Relaxed surfaces of La6TaO12 (R-3)

Miller indices refer to the conventional cell with roughly a = 10.4 Å, c = 9.9 Å. A slab's termination, or an adsorbate's site, needn't be the most stable one. Unless it was free, the lattice is the bulk crystal's, which may come from another functional.

A (21-31) slab with N added as an adsorbate (La18NO36Ta3, net moment 0.2 μB), relaxed in RPBE with the first 37 atoms held:
58
Lattice="6.9048 0 0 3.0567 14.1737 0 0 0 24.6176" pbc="T T F"
O 6.725 8.23 6.829
O 3.282 10.119 6.906
O 6.574 12.415 6.945
O 3.224 6.298 7.189
O 0.451 0.378 7.365
La 7.789 10.289 7.446
O 2.957 1.772 7.599
La 4.836 0.088 7.691
La 4.548 8.219 7.761
La 4.353 12.043 7.804
La 4.111 4.228 7.884
O 1.501 3.984 7.986
La 7.938 6.514 7.962
Ta 1.096 2.064 8.146
O 5.958 2.496 8.281
O 8.879 12.168 8.545
O 5.723 6.05 8.561
O 5.642 10.176 8.765
O 8.598 8.672 9.147
O 4.494 0.137 9.984
O 1.221 1.826 10.011
O 4.143 4.195 10.153
O 4.355 12.358 10.239
O 1.409 6.277 10.502
O 3.996 7.882 10.512
La 5.476 2.22 10.78
La 8.936 12.366 10.859
La 5.718 6.146 11.006
Ta 2.038 8.162 11.059
La 5.262 10.179 11.111
La 2.044 3.959 11.259
La 5.505 14.105 11.338
O 6.985 8.443 11.606
O 2.667 10.048 11.616
O 6.625 3.967 11.878
O 6.837 12.13 11.965
O 3.429 2.014 12.133
O 6.764 0.421 12.18
O 2.324 7.778 13.172
O 5.39 6.23 13.508
O 2.167 4.181 13.593
O 9.478 12.348 13.936
O 5.048 13.803 13.934
Ta 6.929 0.144 13.998
La 2.899 10.027 14.001
La 6.956 7.845 14.178
La 6.671 4.213 14.326
La 7.028 12.366 14.327
La 3.161 2.111 14.415
O 5.05 0.332 14.646
O 0.62 1.834 14.745
La 3.263 5.846 14.671
O 7.736 10.105 14.689
O 4.466 3.88 15.193
O 7.851 6.103 15.278
O 4.683 8.704 15.533
O 4.933 10.846 15.7
N 5.02 9.727 16.317

A (21-31) slab with N added as an adsorbate (La18NO36Ta3, net moment 1.7 μB), relaxed in RPBE with the first 37 atoms held:
58
Lattice="6.9048 0 0 3.0567 14.1737 0 0 0 24.6176" pbc="T T F"
O 6.725 8.23 6.829
O 3.282 10.119 6.906
O 6.574 12.415 6.945
O 3.224 6.298 7.189
O 0.451 0.378 7.365
La 7.789 10.289 7.446
O 2.957 1.772 7.599
La 4.836 0.088 7.691
La 4.548 8.219 7.761
La 4.353 12.043 7.804
La 4.111 4.228 7.884
O 1.501 3.984 7.986
La 7.938 6.514 7.962
Ta 1.096 2.064 8.146
O 5.958 2.496 8.281
O 8.879 12.168 8.545
O 5.723 6.05 8.561
O 5.642 10.176 8.765
O 8.598 8.672 9.147
O 4.494 0.137 9.984
O 1.221 1.826 10.011
O 4.143 4.195 10.153
O 4.355 12.358 10.239
O 1.409 6.277 10.502
O 3.996 7.882 10.512
La 5.476 2.22 10.78
La 8.936 12.366 10.859
La 5.718 6.146 11.006
Ta 2.038 8.162 11.059
La 5.262 10.179 11.111
La 2.044 3.959 11.259
La 5.505 14.105 11.338
O 6.985 8.443 11.606
O 2.667 10.048 11.616
O 6.625 3.967 11.878
O 6.837 12.13 11.965
O 3.429 2.014 12.133
O 6.783 0.317 12.169
O 2.253 7.747 13.091
O 5.316 6.089 13.376
O 2.092 4.157 13.569
O 5.115 13.856 13.872
Ta 0.052 0.106 14.02
O 5.538 10.36 14.146
La 2.995 9.673 14.201
O 9.533 12.358 14.224
La 6.607 4.157 14.329
La 6.509 7.755 14.309
La 7.076 12.541 14.25
La 3.12 2.187 14.437
O 5.058 0.45 14.524
La 3.17 5.95 14.698
O 0.633 1.779 14.82
O 4.405 3.917 15.229
O 4.175 8.1 15.188
O 7.505 10.091 15.197
O 7.634 6.088 15.264
N 6.16 10.353 15.384
